Relaxed surfaces of RhSnCd (P4/nmm)

Miller indices refer to the conventional cell with roughly a = 4.3 Å, c = 6.4 Å. A slab's termination, or an adsorbate's site, needn't be the most stable one. Unless it was free, the lattice is the bulk crystal's, which may come from another functional.

A (001) slab (4 Cd, 4 Rh and 4 Sn atoms), relaxed in r2SCAN:
12
Lattice="4.3544 0 0 0 4.3544 0 0 0 24.4309" pbc="T T F"
Cd 3.266 3.266 7.29
Sn 1.089 1.089 7.394
Rh 3.266 1.089 9.063
Rh 1.089 3.266 9.063
Sn 3.266 3.266 10.685
Cd 1.089 1.089 10.897
Cd 3.266 3.266 13.534
Sn 1.089 1.089 13.746
Rh 3.266 1.089 15.368
Rh 1.089 3.266 15.368
Sn 3.266 3.266 17.036
Cd 1.089 1.089 17.141

A (001) slab with H added as an adsorbate (8 Cd, 1 H, 8 Rh and 8 Sn atoms), relaxed in r2SCAN with the first 12 atoms held:
25
Lattice="4.3544 4.3544 0 -4.3544 4.3544 0 0 0 24.4309" pbc="T T F"
Cd -1.089 3.266 6.04
Cd 3.266 3.266 6.04
Sn 1.089 1.089 6.144
Sn 1.089 5.443 6.144
Rh -1.089 1.089 7.813
Rh -3.266 3.266 7.813
Rh 1.089 3.266 7.813
Rh -1.089 5.443 7.813
Sn -1.089 3.266 9.435
Sn 3.266 3.266 9.435
Cd 1.089 1.089 9.647
Cd 1.089 5.443 9.647
Cd -1.089 3.266 12.274
Cd 3.266 3.266 12.274
Sn 1.089 1.089 12.515
Sn 1.089 5.443 12.504
Rh -1.067 1.089 14.118
Rh 1.089 3.244 14.118
Rh -3.266 3.287 14.118
Rh -1.11 5.443 14.118
Sn -1.089 3.266 15.706
Sn 3.266 3.266 15.706
Cd 1.089 5.443 15.858
Cd 1.089 1.089 16.15
H 1.089 1.089 17.865

A (001) slab with H added as an adsorbate (8 Cd, 1 H, 8 Rh and 8 Sn atoms), relaxed in r2SCAN with the first 12 atoms held:
25
Lattice="4.3544 4.3544 0 -4.3544 4.3544 0 0 0 24.4309" pbc="T T F"
Cd -1.089 3.266 6.04
Cd 3.266 3.266 6.04
Sn 1.089 1.089 6.144
Sn 1.089 5.443 6.144
Rh -1.089 1.089 7.813
Rh -3.266 3.266 7.813
Rh 1.089 3.266 7.813
Rh -1.089 5.443 7.813
Sn -1.089 3.266 9.435
Sn 3.266 3.266 9.435
Cd 1.089 1.089 9.647
Cd 1.089 5.443 9.647
Cd -1.089 3.266 12.333
Cd 3.266 3.266 12.272
Sn 1.089 1.089 12.48
Sn 1.089 5.443 12.48
Rh 1.117 3.266 14.137
Rh 3.266 5.415 14.137
Rh -1.089 5.471 14.137
Rh 1.061 7.62 14.137
Sn -1.089 3.266 15.77
Sn 3.266 3.266 15.797
Cd 1.089 1.089 15.851
Cd 1.089 5.443 15.851
H 3.266 3.266 17.548

A (001) slab with S added as an adsorbate (8 Cd, 8 Rh, 1 S and 8 Sn atoms), relaxed in r2SCAN with the first 12 atoms held:
25
Lattice="4.3544 4.3544 0 -4.3544 4.3544 0 0 0 24.4309" pbc="T T F"
Cd -1.089 3.266 6.04
Cd 3.266 3.266 6.04
Sn 1.089 1.089 6.144
Sn 1.089 5.443 6.144
Rh -1.089 1.089 7.813
Rh -3.266 3.266 7.813
Rh 1.089 3.266 7.813
Rh -1.089 5.443 7.813
Sn -1.089 3.266 9.435
Sn 3.266 3.266 9.435
Cd 1.089 1.089 9.647
Cd 1.089 5.443 9.647
Cd 3.262 3.266 12.247
Cd -1.04 3.266 12.292
Sn 1.101 1.125 12.51
Sn 1.101 5.407 12.51
Rh -3.267 3.266 13.987
Rh -1.067 1.067 14.167
Rh 1.156 3.266 14.219
Rh -1.067 5.464 14.167
Sn -1.044 3.266 15.643
Sn -1.048 7.62 15.706
Cd -3.213 5.345 16
Cd 1.142 5.541 16
S 0.426 7.62 17.674

A (001) slab with S added as an adsorbate (8 Cd, 8 Rh, 1 S and 8 Sn atoms), relaxed in r2SCAN with the first 12 atoms held:
25
Lattice="4.3544 4.3544 0 -4.3544 4.3544 0 0 0 24.4309" pbc="T T F"
Cd -1.089 3.266 6.04
Cd 3.266 3.266 6.04
Sn 1.089 1.089 6.144
Sn 1.089 5.443 6.144
Rh -1.089 1.089 7.813
Rh -3.266 3.266 7.813
Rh 1.089 3.266 7.813
Rh -1.089 5.443 7.813
Sn -1.089 3.266 9.435
Sn 3.266 3.266 9.435
Cd 1.089 1.089 9.647
Cd 1.089 5.443 9.647
Cd -1.086 3.263 12.253
Cd -1.04 7.571 12.304
Sn -3.223 5.401 12.508
Sn 1.085 5.447 12.499
Rh -1.057 1.087 14.048
Rh 1.09 3.234 14.048
Rh -3.202 3.258 14.225
Rh -1.081 5.379 14.225
Sn 3.264 3.267 15.648
Sn -1.008 3.185 15.735
Cd 1.147 5.384 15.874
Cd -3.201 5.378 16.077
S -0.137 2.314 17.817

A (001) slab with S added as an adsorbate (8 Cd, 8 Rh, 1 S and 8 Sn atoms), relaxed in r2SCAN with the first 12 atoms held:
25
Lattice="4.3544 4.3544 0 -4.3544 4.3544 0 0 0 24.4309" pbc="T T F"
Cd -1.089 3.266 6.04
Cd 3.266 3.266 6.04
Sn 1.089 1.089 6.144
Sn 1.089 5.443 6.144
Rh -1.089 1.089 7.813
Rh -3.266 3.266 7.813
Rh 1.089 3.266 7.813
Rh -1.089 5.443 7.813
Sn -1.089 3.266 9.435
Sn 3.266 3.266 9.435
Cd 1.089 1.089 9.647
Cd 1.089 5.443 9.647
Cd -1.058 3.302 12.268
Cd 3.235 3.302 12.268
Sn 1.089 1.159 12.51
Sn 1.089 5.446 12.511
Rh -3.266 3.303 13.97
Rh -1.089 1.126 14.179
Rh 1.089 3.304 14.185
Rh -1.089 5.48 14.179
Sn -1.152 3.303 15.692
Sn -1.025 7.657 15.692
Cd 1.089 1.139 15.973
Cd 1.089 5.466 15.974
S -3.266 3.303 17.549

A (001) slab with S added as an adsorbate (8 Cd, 8 Rh, 1 S and 8 Sn atoms), relaxed in r2SCAN with the first 12 atoms held:
25
Lattice="4.3544 4.3544 0 -4.3544 4.3544 0 0 0 24.4309" pbc="T T F"
Cd -1.089 3.266 6.04
Cd 3.266 3.266 6.04
Sn 1.089 1.089 6.144
Sn 1.089 5.443 6.144
Rh -1.089 1.089 7.813
Rh -3.266 3.266 7.813
Rh 1.089 3.266 7.813
Rh -1.089 5.443 7.813
Sn -1.089 3.266 9.435
Sn 3.266 3.266 9.435
Cd 1.089 1.089 9.647
Cd 1.089 5.443 9.647
Cd -1.089 3.266 12.306
Cd 3.266 3.266 12.263
Sn 1.089 1.089 12.494
Sn 1.089 5.443 12.494
Rh 1.103 3.266 14.141
Rh 3.266 5.428 14.141
Rh -1.089 5.458 14.141
Rh 1.074 7.62 14.141
Sn -1.089 3.266 15.717
Sn 3.266 3.266 15.7
Cd 1.089 1.089 15.938
Cd 1.089 5.443 15.938
S 3.266 3.266 18.017
